Relaxed structures from a DFT study of these cases:
- bis(ethylcyclopentadienyl)ruthenium adsorbed on a full inhibitor layer of 1,3-dimethylimidazol-2-ylidene (bound by IMe → C5H7N2* + ½ H2; 3.8 per nm²) on bare Ru(0001)
- the reaction Ru(EtCp)2 → C14H17Ru* + H* (by C-H scission; Ru(EtCp)2 = bis(ethylcyclopentadienyl)ruthenium) at a full inhibitor layer of 1,3-dimethylimidazol-2-ylidene (bound by IMe → C5H7N2* + ½ H2; 3.8 per nm²) on bare Ru(0001)
- bis(ethylcyclopentadienyl)ruthenium adsorbed on a full inhibitor layer of 1,3-dimethylimidazol-2-ylidene (bound by IMe → C5H7N2* + ½ H2; 3.8 per nm²), less one molecule per cell, on bare Ru(0001)
- the reaction Ru(EtCp)2 → C14H17Ru* + H* (by C-H scission; Ru(EtCp)2 = bis(ethylcyclopentadienyl)ruthenium) at a full inhibitor layer of 1,3-dimethylimidazol-2-ylidene (bound by IMe → C5H7N2* + ½ H2; 3.8 per nm²), less one molecule per cell, on bare Ru(0001)

They can include metastable forms and reference structures, such as a clean host or a free molecule. Learned potentials proposed many of the starting structures, and made any amorphous part.

A slab (C30H42N12Ru100), relaxed in r2SCAN+rVV10 with the first 50 atoms held:
184
Lattice="13.485 0 0 -6.7425 11.6784 0 0 0 25" pbc="T T F"
Ru 0 1.557 6
Ru 2.697 1.557 6
Ru 5.394 1.557 6
Ru 8.091 1.557 6
Ru 10.788 1.557 6
Ru -1.349 3.893 6
Ru 1.348 3.893 6
Ru 4.045 3.893 6
Ru 6.742 3.893 6
Ru 9.439 3.893 6
Ru -2.697 6.229 6
Ru 0 6.229 6
Ru 2.697 6.229 6
Ru 5.394 6.229 6
Ru 8.091 6.229 6
Ru -4.046 8.564 6
Ru -1.349 8.564 6
Ru 1.348 8.564 6
Ru 4.045 8.564 6
Ru 6.742 8.564 6
Ru -5.394 10.9 6
Ru -2.697 10.9 6
Ru 0 10.9 6
Ru 2.697 10.9 6
Ru 5.394 10.9 6
Ru 1.348 0.779 8.126
Ru 4.045 0.779 8.126
Ru 6.742 0.779 8.126
Ru 9.439 0.779 8.126
Ru 12.136 0.779 8.126
Ru 0 3.114 8.126
Ru 2.697 3.114 8.126
Ru 5.394 3.114 8.126
Ru 8.091 3.114 8.126
Ru 10.788 3.114 8.126
Ru -1.349 5.45 8.126
Ru 1.348 5.45 8.126
Ru 4.045 5.45 8.126
Ru 6.742 5.45 8.126
Ru 9.439 5.45 8.126
Ru -2.697 7.786 8.126
Ru 0 7.786 8.126
Ru 2.697 7.786 8.126
Ru 5.394 7.786 8.126
Ru 8.091 7.786 8.126
Ru -4.046 10.121 8.126
Ru -1.349 10.121 8.126
Ru 1.348 10.121 8.126
Ru 4.045 10.121 8.126
Ru 6.742 10.121 8.126
Ru -0.001 1.564 10.247
Ru 5.395 1.553 10.249
Ru 8.095 1.551 10.239
Ru 10.794 1.563 10.228
Ru -1.342 3.891 10.24
Ru 1.35 3.895 10.227
Ru 4.047 3.9 10.244
Ru 6.741 3.896 10.244
Ru 2.703 6.213 10.242
Ru 5.404 6.216 10.241
Ru 4.042 8.539 10.236
Ru -4.042 8.565 10.241
Ru -1.355 8.582 10.236
Ru 6.756 8.556 10.243
Ru -5.382 10.904 10.245
Ru -2.687 10.894 10.245
Ru 2.68 10.9 10.248
Ru 5.389 10.898 10.246
Ru 2.693 1.557 10.253
Ru 9.446 3.894 10.255
Ru -2.701 6.221 10.253
Ru 0 6.208 10.254
Ru 8.108 6.214 10.258
Ru 1.341 8.564 10.26
Ru 0.01 10.908 10.271
Ru 12.169 0.726 12.3
Ru 1.383 0.812 12.26
Ru 4.037 0.809 12.275
Ru 9.458 0.765 12.318
Ru 2.708 3.122 12.272
Ru 5.361 3.13 12.268
Ru 8.096 3.146 12.268
Ru 10.815 3.083 12.27
Ru -1.303 5.428 12.285
Ru 1.345 5.439 12.284
Ru 6.768 5.426 12.286
Ru 2.683 7.737 12.26
Ru -2.663 7.791 12.296
Ru -0.01 7.777 12.267
Ru 5.363 7.817 12.305
Ru 8.096 7.755 12.317
Ru 4.042 10.097 12.253
Ru 6.746 10.107 12.256
Ru 6.72 0.876 12.386
Ru -4.089 10.14 12.412
Ru 1.39 10.055 12.411
Ru -1.314 10.176 12.375
Ru 0.001 3.076 12.475
Ru 9.538 5.392 12.467
Ru 4.081 5.458 12.462
C 12.697 0.233 14.304
C -2.262 7.734 14.341
C 9.48 0.608 14.415
C 6.393 1.044 14.414
H 1.062 7.39 14.426
C 8.025 7.687 14.424
C 4.92 8.196 14.357
C 1.892 9.945 14.436
C -4.592 10.043 14.423
H 6.797 11.205 14.412
C -0.131 2.652 14.466
H 9.768 2.9 14.467
C 10.332 5.41 14.457
C 4.163 5.806 14.475
H -1.184 7.839 14.51
H 4.08 8.889 14.508
C -1.179 10.378 14.504
H 7.742 3.557 14.589
H 3.702 0.618 14.675
H 2.678 3.527 14.661
H 6.034 3.919 14.727
H 10.428 0.962 14.802
H 8.691 1.25 14.791
H 1.24 5.03 14.798
H 8.769 7.001 14.803
H 7.065 7.329 14.791
H -2.747 8.563 14.848
H 5.124 11.432 14.831
H 2.098 1.297 14.948
H 5.768 8.658 14.868
H -0.557 9.582 14.906
H -2.186 10.241 14.893
N -0.435 1.441 15.05
N -2.65 6.54 15.042
N 8.286 8.983 15.047
N 2.518 10.998 15.033
H -0.444 5.432 15.107
N 4.587 6.967 15.079
N -0.707 11.613 15.113
C 6.861 3.401 15.222
H 4.22 2.934 15.275
C 2.842 0.606 15.351
N 6.572 1.998 15.404
C 10.047 3.151 15.494
C 3.404 3.628 15.479
N 10.229 4.564 15.549
C 0.406 4.864 15.49
C 1.249 7.704 15.464
N 1.799 9.032 15.473
N -4.43 10.949 15.455
N 0.093 3.464 15.558
N 3.865 4.991 15.551
H 10.98 2.651 15.751
H 1.972 7.018 15.905
H 0.316 7.669 16.033
H 9.266 2.824 16.181
H 7.038 3.855 16.2
H 3.161 0.929 16.342
C -0.384 1.505 16.423
H 2.922 3.369 16.424
C -2.513 6.43 16.402
C 8.086 9.219 16.386
C 2.796 10.769 16.358
C 6.015 0.159 16.468
H 0.67 5.208 16.491
C 4.582 6.861 16.45
C 2.346 9.527 16.637
C -4.92 10.458 16.646
C 6.349 1.458 16.656
C -0.057 2.78 16.747
C -2.887 5.172 16.724
C 4.133 5.619 16.752
H 12.9 0.641 17.034
H -2.163 7.254 16.999
H 7.644 8.475 17.027
H 3.276 11.513 16.971
H 4.881 7.683 17.078
H -0.98 11.06 17.168
H 2.376 8.938 17.538
H 6.453 2.044 17.553
H -4.885 11.037 17.553
H 0.065 3.263 17.702
H 10.579 4.643 17.662
H 3.985 5.125 17.698

A slab (C39H53N10Ru101), relaxed in r2SCAN+rVV10 with the first 50 atoms held:
203
Lattice="13.485 0 0 -6.7425 11.6784 0 0 0 30" pbc="T T F"
Ru 0 1.557 6
Ru 2.697 1.557 6
Ru 5.394 1.557 6
Ru 8.091 1.557 6
Ru 10.788 1.557 6
Ru -1.349 3.893 6
Ru 1.348 3.893 6
Ru 4.045 3.893 6
Ru 6.742 3.893 6
Ru 9.439 3.893 6
Ru -2.697 6.229 6
Ru 0 6.229 6
Ru 2.697 6.229 6
Ru 5.394 6.229 6
Ru 8.091 6.229 6
Ru -4.046 8.564 6
Ru -1.349 8.564 6
Ru 1.348 8.564 6
Ru 4.045 8.564 6
Ru 6.742 8.564 6
Ru -5.394 10.9 6
Ru -2.697 10.9 6
Ru 0 10.9 6
Ru 2.697 10.9 6
Ru 5.394 10.9 6
Ru 1.348 0.779 8.126
Ru 4.045 0.779 8.126
Ru 6.742 0.779 8.126
Ru 9.439 0.779 8.126
Ru 12.136 0.779 8.126
Ru 0 3.114 8.126
Ru 2.697 3.114 8.126
Ru 5.394 3.114 8.126
Ru 8.091 3.114 8.126
Ru 10.788 3.114 8.126
Ru -1.349 5.45 8.126
Ru 1.348 5.45 8.126
Ru 4.045 5.45 8.126
Ru 6.742 5.45 8.126
Ru 9.439 5.45 8.126
Ru -2.697 7.786 8.126
Ru 0 7.786 8.126
Ru 2.697 7.786 8.126
Ru 5.394 7.786 8.126
Ru 8.091 7.786 8.126
Ru -4.046 10.121 8.126
Ru -1.349 10.121 8.126
Ru 1.348 10.121 8.126
Ru 4.045 10.121 8.126
Ru 6.742 10.121 8.126
Ru 8.09 1.548 10.24
Ru 10.791 1.568 10.225
Ru -1.344 3.89 10.245
Ru 1.348 3.899 10.228
Ru 4.048 3.898 10.248
Ru 6.737 3.894 10.249
Ru 0.005 6.215 10.25
Ru 2.701 6.217 10.244
Ru 5.395 6.22 10.235
Ru 8.089 6.227 10.245
Ru 4.042 8.544 10.241
Ru -4.038 8.565 10.244
Ru 1.343 8.572 10.247
Ru 6.756 8.563 10.238
Ru -5.383 10.903 10.243
Ru -2.691 10.897 10.24
Ru 5.388 10.898 10.247
Ru -0.002 1.566 10.25
Ru 2.694 1.553 10.259
Ru 5.398 1.552 10.256
Ru 9.452 3.889 10.264
Ru -2.692 6.228 10.255
Ru -1.352 8.568 10.252
Ru 0.009 10.902 10.269
Ru 2.685 10.906 10.252
Ru 12.172 0.73 12.298
Ru 1.379 0.807 12.266
Ru 4.04 0.803 12.284
Ru 9.458 0.816 12.331
Ru 2.708 3.114 12.277
Ru 5.374 3.125 12.277
Ru 8.102 3.141 12.277
Ru 10.794 3.14 12.293
Ru 1.337 5.445 12.28
Ru 6.766 5.428 12.281
Ru 9.448 5.407 12.292
Ru -1.354 5.471 12.3
Ru 8.13 7.747 12.317
Ru -2.662 7.764 12.287
Ru -0.008 7.756 12.278
Ru 2.681 7.752 12.262
Ru 5.387 7.808 12.316
Ru 4.049 10.102 12.268
Ru 6.753 10.107 12.26
Ru 6.703 0.821 12.408
Ru 4.073 5.455 12.449
Ru -4.07 10.125 12.425
Ru -1.327 10.114 12.351
Ru 1.42 10.098 12.412
Ru -0.01 3.096 12.45
C 12.684 0.301 14.318
C 6.308 0.777 14.437
C 9.485 0.882 14.444
C 8.444 7.526 14.408
C 5.144 8.081 14.407
C -4.461 9.953 14.442
C 1.989 10.159 14.415
C -0.212 2.737 14.455
C 4.208 5.75 14.472
C -1.187 10.067 14.465
H 6.793 11.288 14.457
H 2.521 3.582 14.63
H 6.056 3.606 14.614
H 9.358 6.952 14.628
H 2.208 7.299 14.612
H 4.418 8.876 14.644
H 0.996 5.188 14.705
H 3.671 0.635 14.773
H 10.441 1.245 14.823
H 8.725 1.559 14.824
H -0.486 9.312 14.81
H -2.17 9.791 14.848
H 5.098 11.499 14.825
H 1.993 1.175 14.86
H 7.765 3.258 14.881
H 7.607 6.992 14.872
H 0.521 7.722 14.901
H 6.086 8.387 14.869
N -0.494 1.53 15.046
N 4.689 6.873 15.096
N -4.917 8.821 15.067
N -0.817 11.326 15.105
N 2.497 11.257 15.059
H 4.054 2.894 15.19
H -0.673 5.536 15.164
C 6.76 3.109 15.294
C 1.536 7.835 15.294
C 2.752 0.566 15.361
N 6.435 1.712 15.446
C 3.277 3.621 15.428
N 1.915 9.218 15.425
N -0.026 3.572 15.537
C 0.227 4.984 15.463
N 3.816 4.953 15.528
N -4.402 10.87 15.472
H 10.556 4.374 15.873
H 6.715 3.586 16.273
H 1.604 7.373 16.28
H 2.934 0.951 16.364
C -0.454 1.611 16.42
H 2.801 3.363 16.377
H 0.576 5.326 16.438
C -5.158 9.036 16.404
C 2.714 11.012 16.394
C 4.596 6.777 16.464
C -0.894 11.536 16.461
C 2.355 9.729 16.626
C 6.165 1.156 16.679
C -0.167 2.896 16.732
C 9.914 4.158 16.718
C 4.054 5.567 16.741
H -2.495 7.052 16.721
C -4.839 10.327 16.661
H 8.618 5.971 16.823
H -2.272 8.799 16.786
H 12.841 0.75 17.039
H 9.824 0.099 17.054
H 4.9 7.587 17.105
H -0.918 7.729 17.14
H 7.972 8.254 17.053
H -1.167 10.748 17.142
C 8.879 5.002 17.223
C -1.997 7.86 17.264
H 10.609 2.145 17.365
C 9.921 2.964 17.497
H 2.374 9.134 17.522
H 6.244 1.731 17.587
H -4.879 10.905 17.569
H -0.113 3.399 17.681
H 3.819 5.089 17.678
H 6.789 6.74 18.178
C 8.238 4.335 18.32
H -0.454 5.667 18.313
C 8.889 3.067 18.479
H 6.141 4.399 18.628
C -2.4 7.855 18.733
Ru 10.331 4.666 18.809
H -3.453 8.138 18.826
C 7.048 4.804 19.097
C -1.189 5.567 19.097
H 8.639 2.324 19.222
C 6.921 6.319 19.175
H -1.83 8.623 19.272
C -2.198 6.534 19.407
H 7.817 6.759 19.616
H 6.056 6.612 19.773
H -0.712 3.57 20.009
C -1.327 4.458 19.987
H 7.092 4.375 20.103
C -2.952 6.013 20.508
C -2.422 4.735 20.862
H 9.704 6.509 20.991
H 10.704 4.093 21.652

A slab (C39H53N10Ru101), relaxed in r2SCAN+rVV10 with the first 50 atoms held:
203
Lattice="13.485 0 0 -6.7425 11.6784 0 0 0 30" pbc="T T F"
Ru 0 1.557 6
Ru 2.697 1.557 6
Ru 5.394 1.557 6
Ru 8.091 1.557 6
Ru 10.788 1.557 6
Ru -1.349 3.893 6
Ru 1.348 3.893 6
Ru 4.045 3.893 6
Ru 6.742 3.893 6
Ru 9.439 3.893 6
Ru -2.697 6.229 6
Ru 0 6.229 6
Ru 2.697 6.229 6
Ru 5.394 6.229 6
Ru 8.091 6.229 6
Ru -4.046 8.564 6
Ru -1.349 8.564 6
Ru 1.348 8.564 6
Ru 4.045 8.564 6
Ru 6.742 8.564 6
Ru -5.394 10.9 6
Ru -2.697 10.9 6
Ru 0 10.9 6
Ru 2.697 10.9 6
Ru 5.394 10.9 6
Ru 1.348 0.779 8.126
Ru 4.045 0.779 8.126
Ru 6.742 0.779 8.126
Ru 9.439 0.779 8.126
Ru 12.136 0.779 8.126
Ru 0 3.114 8.126
Ru 2.697 3.114 8.126
Ru 5.394 3.114 8.126
Ru 8.091 3.114 8.126
Ru 10.788 3.114 8.126
Ru -1.349 5.45 8.126
Ru 1.348 5.45 8.126
Ru 4.045 5.45 8.126
Ru 6.742 5.45 8.126
Ru 9.439 5.45 8.126
Ru -2.697 7.786 8.126
Ru 0 7.786 8.126
Ru 2.697 7.786 8.126
Ru 5.394 7.786 8.126
Ru 8.091 7.786 8.126
Ru -4.046 10.121 8.126
Ru -1.349 10.121 8.126
Ru 1.348 10.121 8.126
Ru 4.045 10.121 8.126
Ru 6.742 10.121 8.126
Ru 8.088 1.546 10.237
Ru 10.793 1.567 10.225
Ru -1.343 3.891 10.245
Ru 1.348 3.899 10.229
Ru 4.048 3.899 10.25
Ru 6.739 3.895 10.248
Ru 0.007 6.215 10.249
Ru 2.702 6.217 10.246
Ru 5.393 6.221 10.236
Ru 8.088 6.228 10.245
Ru 4.042 8.545 10.243
Ru -4.041 8.566 10.244
Ru 1.344 8.573 10.248
Ru 6.754 8.564 10.236
Ru -5.386 10.904 10.241
Ru -2.691 10.899 10.237
Ru 5.388 10.898 10.247
Ru -0.002 1.567 10.252
Ru 2.696 1.553 10.26
Ru 5.399 1.552 10.257
Ru 9.451 3.887 10.261
Ru -2.693 6.225 10.253
Ru -1.352 8.566 10.254
Ru 0.01 10.899 10.269
Ru 2.686 10.904 10.251
Ru 12.172 0.733 12.301
Ru 1.377 0.808 12.267
Ru 4.042 0.804 12.286
Ru 9.452 0.823 12.322
Ru 2.708 3.114 12.278
Ru 5.378 3.125 12.277
Ru 8.098 3.138 12.275
Ru 10.796 3.139 12.291
Ru 1.338 5.445 12.282
Ru 6.769 5.431 12.281
Ru 9.444 5.398 12.288
Ru -1.352 5.473 12.298
Ru -2.665 7.764 12.285
Ru -0.002 7.753 12.278
Ru 2.683 7.754 12.265
Ru 5.399 7.804 12.322
Ru 8.142 7.752 12.315
Ru -1.333 10.097 12.344
Ru 4.052 10.104 12.272
Ru 6.753 10.105 12.261
Ru 6.696 0.802 12.411
Ru -4.072 10.142 12.421
Ru 1.426 10.104 12.419
Ru -0.013 3.103 12.457
Ru 4.072 5.455 12.454
C 12.644 0.34 14.336
C 6.233 0.707 14.426
C 9.448 0.942 14.43
C 8.609 7.539 14.378
C 5.253 8.025 14.428
C -4.44 9.984 14.437
C 2.041 10.195 14.416
C -0.259 2.777 14.464
H 5.897 3.514 14.536
C 4.23 5.732 14.48
H -3.909 7.034 14.539
H 2.317 7.361 14.534
C -1.19 9.977 14.459
H 6.761 11.342 14.492
H 2.472 3.631 14.61
H 4.557 8.835 14.694
H 3.602 0.738 14.815
H 1.89 1.159 14.811
H 10.387 1.348 14.812
H 8.654 1.588 14.797
H 1 5.233 14.784
H -0.395 9.294 14.755
H 5.057 11.531 14.833
H 7.605 3.229 14.881
H 7.848 6.933 14.879
H 6.217 8.293 14.866
H -2.122 9.596 14.884
H -0.712 5.564 15.039
H 0.655 7.722 15
N -0.564 1.578 15.061
N 4.781 6.82 15.109
N -4.802 8.822 15.061
N -0.919 11.263 15.093
N 2.517 11.312 15.051
H 3.949 2.877 15.236
C 6.591 3.054 15.256
C 1.699 7.856 15.295
C 2.662 0.61 15.36
N 6.304 1.655 15.427
C 3.201 3.645 15.434
N 2.046 9.248 15.424
N -0.098 3.623 15.541
N 3.805 4.948 15.534
C 0.154 5.036 15.457
N -4.401 10.891 15.473
H 9.633 5.208 15.655
H 6.483 3.553 16.217
H 1.882 7.367 16.252
H 2.761 1.021 16.364
C -0.566 1.674 16.433
H 2.68 3.426 16.368
C -4.983 8.996 16.413
C 2.796 11.073 16.374
C -1.079 11.497 16.437
C 9.208 4.766 16.544
H 0.38 5.41 16.457
C 4.709 6.709 16.479
C 2.51 9.772 16.611
C 5.965 1.121 16.652
C -0.277 2.962 16.738
C 4.101 5.529 16.75
C -4.738 10.303 16.674
H -1.404 6.977 16.778
H 10.538 3.006 16.876
H 9.907 0.175 17.019
H 7.417 6.042 16.984
H 12.709 0.823 17.058
H 5.082 7.485 17.126
H 8.254 8.173 17.063
H -1.413 10.727 17.11
C 9.681 3.586 17.185
H -2.398 8.346 17.207
C 8.05 5.209 17.252
H 0.025 8.975 17.256
H 2.593 9.173 17.501
H 5.978 1.714 17.551
C -1.66 7.644 17.605
H -4.774 10.867 17.591
H -0.23 3.471 17.685
H 3.86 5.049 17.683
C -0.411 8.393 18.069
C 8.816 3.296 18.282
C 7.797 4.303 18.333
H 0.347 7.694 18.433
Ru 9.738 5.254 18.618
C -2.273 6.868 18.724
H 5.77 3.852 18.774
H -0.645 9.077 18.89
H 8.908 2.456 18.953
H -0.83 5.185 19.031
C 6.622 4.351 19.258
C -1.733 5.692 19.338
H -4.043 8.106 19.29
H 6.32 5.395 19.383
C -3.429 7.239 19.481
H 7.078 2.641 20.517
C -2.554 5.337 20.45
C -3.606 6.298 20.539
C 6.872 3.709 20.616
H 7.734 4.169 21.102
H -2.393 4.509 21.123
H 6.004 3.818 21.267
H 9.105 6.326 21.29

A slab (C39H53N10Ru101), relaxed in r2SCAN+rVV10 with the first 50 atoms held:
203
Lattice="13.485 0 0 -6.7425 11.6784 0 0 0 30" pbc="T T F"
Ru 0 1.557 6
Ru 2.697 1.557 6
Ru 5.394 1.557 6
Ru 8.091 1.557 6
Ru 10.788 1.557 6
Ru -1.349 3.893 6
Ru 1.348 3.893 6
Ru 4.045 3.893 6
Ru 6.742 3.893 6
Ru 9.439 3.893 6
Ru -2.697 6.229 6
Ru 0 6.229 6
Ru 2.697 6.229 6
Ru 5.394 6.229 6
Ru 8.091 6.229 6
Ru -4.046 8.564 6
Ru -1.349 8.564 6
Ru 1.348 8.564 6
Ru 4.045 8.564 6
Ru 6.742 8.564 6
Ru -5.394 10.9 6
Ru -2.697 10.9 6
Ru 0 10.9 6
Ru 2.697 10.9 6
Ru 5.394 10.9 6
Ru 1.348 0.779 8.126
Ru 4.045 0.779 8.126
Ru 6.742 0.779 8.126
Ru 9.439 0.779 8.126
Ru 12.136 0.779 8.126
Ru 0 3.114 8.126
Ru 2.697 3.114 8.126
Ru 5.394 3.114 8.126
Ru 8.091 3.114 8.126
Ru 10.788 3.114 8.126
Ru -1.349 5.45 8.126
Ru 1.348 5.45 8.126
Ru 4.045 5.45 8.126
Ru 6.742 5.45 8.126
Ru 9.439 5.45 8.126
Ru -2.697 7.786 8.126
Ru 0 7.786 8.126
Ru 2.697 7.786 8.126
Ru 5.394 7.786 8.126
Ru 8.091 7.786 8.126
Ru -4.046 10.121 8.126
Ru -1.349 10.121 8.126
Ru 1.348 10.121 8.126
Ru 4.045 10.121 8.126
Ru 6.742 10.121 8.126
Ru 8.085 1.548 10.24
Ru -0.003 1.562 10.245
Ru 5.396 1.551 10.249
Ru 10.791 1.566 10.242
Ru -1.349 3.889 10.24
Ru 1.356 3.893 10.225
Ru 6.744 3.902 10.249
Ru 2.706 6.214 10.244
Ru 5.395 6.214 10.244
Ru 8.098 6.22 10.247
Ru 4.038 8.542 10.239
Ru -4.039 8.566 10.243
Ru -1.356 8.56 10.247
Ru 1.35 8.568 10.242
Ru 6.756 8.561 10.238
Ru -5.383 10.903 10.242
Ru -2.691 10.902 10.228
Ru 2.686 10.902 10.247
Ru 5.389 10.901 10.249
Ru 2.697 1.555 10.252
Ru 4.045 3.9 10.253
Ru 9.444 3.905 10.274
Ru -2.71 6.222 10.265
Ru 0.003 6.212 10.262
Ru 0.012 10.897 10.257
Ru 12.166 0.737 12.302
Ru 1.379 0.808 12.258
Ru 4.042 0.802 12.277
Ru 9.438 0.803 12.312
Ru 2.717 3.113 12.274
Ru 5.381 3.126 12.272
Ru 8.076 3.117 12.275
Ru 10.803 3.115 12.294
Ru 1.365 5.432 12.284
Ru 6.754 5.438 12.285
Ru -1.327 5.456 12.296
Ru 2.688 7.745 12.262
Ru -2.693 7.764 12.302
Ru 0.009 7.759 12.283
Ru 5.375 7.819 12.299
Ru 8.113 7.782 12.303
Ru -1.337 10.084 12.309
Ru 4.043 10.105 12.26
Ru 6.752 10.113 12.258
Ru 6.689 0.773 12.389
Ru 0.024 3.079 12.411
Ru 1.418 10.094 12.413
Ru -4.055 10.164 12.399
Ru 9.434 5.391 12.462
Ru 4.083 5.457 12.51
H -1.324 6.998 13.391
C 12.63 0.342 14.339
C 6.21 0.58 14.383
C 9.42 0.912 14.415
C -0.003 2.7 14.414
H 5.716 3.289 14.418
C 8.232 7.82 14.395
C 5.062 8.161 14.364
C -1.208 9.87 14.403
C -4.533 10.185 14.409
C 1.971 10.178 14.435
C 9.519 4.858 14.542
H 1.482 4.981 14.523
C 4.34 5.765 14.536
H 6.678 11.264 14.482
H -2.052 3.694 14.586
H 0.903 7.67 14.58
H 4.196 8.813 14.559
H 7.464 3.104 14.675
H 3.254 3.368 14.656
H 9.138 7.302 14.712
H -0.449 9.146 14.688
H 3.731 0.759 14.754
H 10.368 1.294 14.791
H 8.654 1.587 14.792
H 7.382 7.304 14.838
H 5.913 8.662 14.824
H -2.165 9.522 14.797
H 2.12 1.457 14.927
H 5.017 11.623 14.869
N -0.426 1.553 15.039
N -5.204 9.142 14.986
C 6.485 2.913 15.116
C 10.514 3.971 15.095
H -0.136 5.525 15.063
N 4.831 6.921 15.1
N -0.888 11.125 15.057
N 2.461 11.297 15.051
H 2.503 7.263 15.179
C 0.722 4.901 15.319
C 2.829 0.755 15.37
N 6.286 1.523 15.378
C 1.613 7.856 15.391
N -4.464 11.107 15.432
N 0.321 3.528 15.463
N 1.927 9.261 15.468
N 4.092 4.977 15.649
C 8.563 4.989 15.624
H 7.655 5.576 15.588
C 3.535 3.651 15.678
H -0.993 7.512 15.762
H 6.395 3.483 16.036
H 4.263 2.933 16.051
H 2.662 3.62 16.327
H 1.174 5.238 16.252
H 1.181 7.547 16.343
C 7.906 9.42 16.278
H 3.081 1.062 16.385
C -0.367 1.673 16.408
C 10.124 3.49 16.387
C 2.708 11.089 16.386
C -0.983 11.341 16.41
C 4.893 6.845 16.472
H -3.331 8.566 16.467
C 6.027 0.975 16.62
Ru -3.064 5.614 16.564
C -1.561 7.225 16.629
C -5.114 10.659 16.562
C 0.094 2.917 16.679
C 8.892 4.129 16.73
C 2.379 9.805 16.65
C 4.436 5.621 16.821
H 7.402 8.692 16.887
H 9.818 0.202 17.017
H 10.674 2.785 16.992
C -2.823 7.772 16.988
H 12.818 0.868 17.056
H 5.228 7.676 17.068
H -1.243 10.546 17.09
H 6.061 1.558 17.524
H -5.175 11.26 17.452
H 0.243 3.426 17.615
H -0.32 5.647 17.631
C -1.226 6.226 17.589
H 2.421 9.227 17.558
H 7.154 3.426 17.764
H 4.331 5.146 17.782
C 8.098 3.938 17.989
C -3.294 7.114 18.168
H 7.802 4.917 18.378
H 8.061 7.155 18.369
C -2.296 6.152 18.531
H 8.996 2.11 18.726
C 8.948 7.445 18.943
C 8.826 3.136 19.06
H -4.595 8.534 19.054
H 9.797 3.579 19.286
H -2.327 5.504 19.394
H 8.243 3.092 19.982
H 8.904 5.708 20.249
C 8.889 6.796 20.32
H 7.977 7.083 20.846
H -3.744 7.1 20.932
